Relaxed structures: P63/mmc PdTe(10-10) on Fd-3m ZnGa2O4(110)

2 cells of PdTe(10-10) on 1 of ZnGa2O4(110), with [0001] along [1-10]; the film is strained by +3.1% and −0.2% in the plane and −1.8% along its normal. The learned potential PET-MAD placed the film on the substrate, for up to three pairs of terminations. DFT then relaxed up to 6 Å on each side of the interface, with the rest of the substrate held and the rest of the film rigid, and the same atoms of each slab alone.

The interface (28 Ga, 56 O, 16 Pd, 16 Te and 14 Zn atoms), relaxed in r2SCAN+rVV10:
130
Lattice="5.8848 0 0 0 8.3223 0 0 0 48" pbc="T T F"
O 2.953 4.869 6.67
O 2.944 1.288 7.051
Ga 2.947 3.179 7.093
Zn 2.944 6.181 8.064
O 1.551 2.928 8.42
O 4.336 2.924 8.425
O 1.428 7.407 8.374
O 4.459 7.407 8.375
Ga 1.605 0.915 8.453
Ga 4.281 0.913 8.455
Zn 0 3.943 8.677
O 0.002 0.962 9.559
Ga 0.002 7.223 9.632
O 2.943 1.165 9.824
Ga 2.942 3.124 9.906
O 2.942 5.07 9.935
O 0.001 5.299 9.948
Zn 0 2.032 11.27
O 1.576 3.222 11.306
O 4.307 3.221 11.307
Ga 1.485 5.237 11.288
Ga 4.399 5.237 11.287
O 1.31 7.183 11.272
O 4.574 7.184 11.273
Zn 2.942 8.228 11.346
O 2.942 5.106 12.617
O 0 5.296 12.617
Ga 2.942 3.121 12.751
Ga 0 7.282 12.751
O 0 0.945 12.885
O 2.942 1.135 12.885
Ga 1.471 1.04 14.222
Ga 4.414 1.04 14.222
O 1.605 3.026 14.222
O 4.279 3.026 14.222
Zn 0 4.161 14.222
Zn 2.942 6.242 14.222
O 1.337 7.377 14.222
O 4.548 7.377 14.222
O 0 0.945 15.559
O 2.942 1.135 15.559
Ga 2.942 3.121 15.693
Ga 0 7.282 15.693
O 2.942 5.106 15.828
O 0 5.296 15.828
Zn 2.942 0 17.165
Zn 0 2.081 17.165
O 1.605 3.216 17.165
O 4.279 3.216 17.165
Ga 1.471 5.202 17.165
Ga 4.414 5.202 17.165
O 1.337 7.187 17.165
O 4.548 7.187 17.165
O 2.942 5.106 18.502
O 0 5.296 18.502
Ga 2.942 3.121 18.636
Ga 0 7.282 18.636
O 0 0.945 18.77
O 2.942 1.135 18.77
Ga 1.471 1.04 20.107
Ga 4.414 1.04 20.107
O 1.605 3.026 20.107
O 4.279 3.026 20.107
Zn 0 4.161 20.107
Zn 2.942 6.242 20.107
O 1.337 7.377 20.107
O 4.548 7.377 20.107
O 0 0.945 21.444
O 2.942 1.135 21.444
Ga 2.942 3.121 21.578
Ga 0 7.282 21.578
O 2.942 5.106 21.712
O 0 5.296 21.712
O 1.594 3.222 23.041
O 4.291 3.221 23.035
Ga 1.47 5.212 23.032
Ga 4.412 5.215 23.031
O 4.566 7.181 23.05
Zn 2.939 8.263 22.997
Zn 0.001 2.063 23.055
O 1.315 7.177 23.055
O 2.939 5.088 24.361
O 5.881 5.272 24.38
O 2.927 1.169 24.536
Ga 2.947 3.132 24.482
Ga 5.879 7.23 24.631
O 0.007 0.992 24.746
Ga 1.56 0.935 25.899
Ga 4.315 0.945 25.893
Zn 5.88 4.051 25.851
Zn 2.912 6.3 25.93
O 1.364 7.4 25.938
O 4.483 7.411 25.911
O 1.609 3.032 25.998
O 4.298 2.95 25.961
O 2.923 1.154 27.238
Ga 2.935 3.095 27.41
O 3.253 5.036 27.421
Te 5.128 5.271 28.22
Te 5.854 1.129 28.61
Pd 1.453 3.157 29.653
Pd 4.327 3.177 29.655
Pd 4.347 7.357 29.695
Pd 1.383 7.451 29.783
Te 2.722 5.299 30.702
Te 3.009 1.095 30.774
Te 5.841 3.195 32.079
Te 5.829 7.316 32.07
Pd 1.447 1.088 33.116
Pd 4.38 1.092 33.174
Pd 1.434 5.255 33.19
Pd 4.351 5.25 33.188
Te 2.92 3.171 34.354
Te 2.92 7.332 34.354
Te 5.861 1.089 35.548
Te 5.861 5.251 35.548
Pd 1.424 3.17 36.716
Pd 4.399 3.17 36.718
Pd 1.424 7.331 36.716
Pd 4.399 7.331 36.718
Te 2.91 1.089 37.818
Te 2.91 5.25 37.818
Te 5.851 3.171 39.194
Te 5.851 7.332 39.194
Pd 1.466 1.086 40.167
Pd 4.349 1.092 40.168
Pd 1.466 5.247 40.167
Pd 4.349 5.253 40.168
Te 2.91 3.171 41.344
Te 2.91 7.333 41.344

The strained slab of P63/mmc PdTe(10-10) alone (16 Pd and 16 Te atoms), relaxed in r2SCAN+rVV10:
32
Lattice="5.8848 0 0 0 8.3223 0 0 0 25.92" pbc="T T F"
Te 5.849 1.089 6.603
Te 5.849 5.25 6.603
Pd 1.409 3.169 7.758
Pd 4.405 3.169 7.759
Pd 1.409 7.331 7.758
Pd 4.405 7.33 7.759
Te 2.907 1.089 8.721
Te 2.907 5.25 8.721
Te 5.851 3.169 10.102
Te 5.851 7.33 10.102
Pd 1.443 1.088 11.172
Pd 4.374 1.088 11.17
Pd 1.443 5.25 11.172
Pd 4.374 5.25 11.17
Te 2.91 3.169 12.363
Te 2.91 7.33 12.363
Te 5.852 1.088 13.557
Te 5.852 5.249 13.557
Pd 1.415 3.169 14.725
Pd 4.389 3.169 14.727
Pd 1.415 7.33 14.725
Pd 4.389 7.33 14.727
Te 2.9 1.088 15.827
Te 2.9 5.249 15.827
Te 5.841 3.169 17.203
Te 5.841 7.331 17.203
Pd 1.457 1.085 18.176
Pd 4.339 1.091 18.177
Pd 1.457 5.246 18.176
Pd 4.339 5.252 18.177
Te 2.901 3.17 19.353
Te 2.901 7.331 19.353
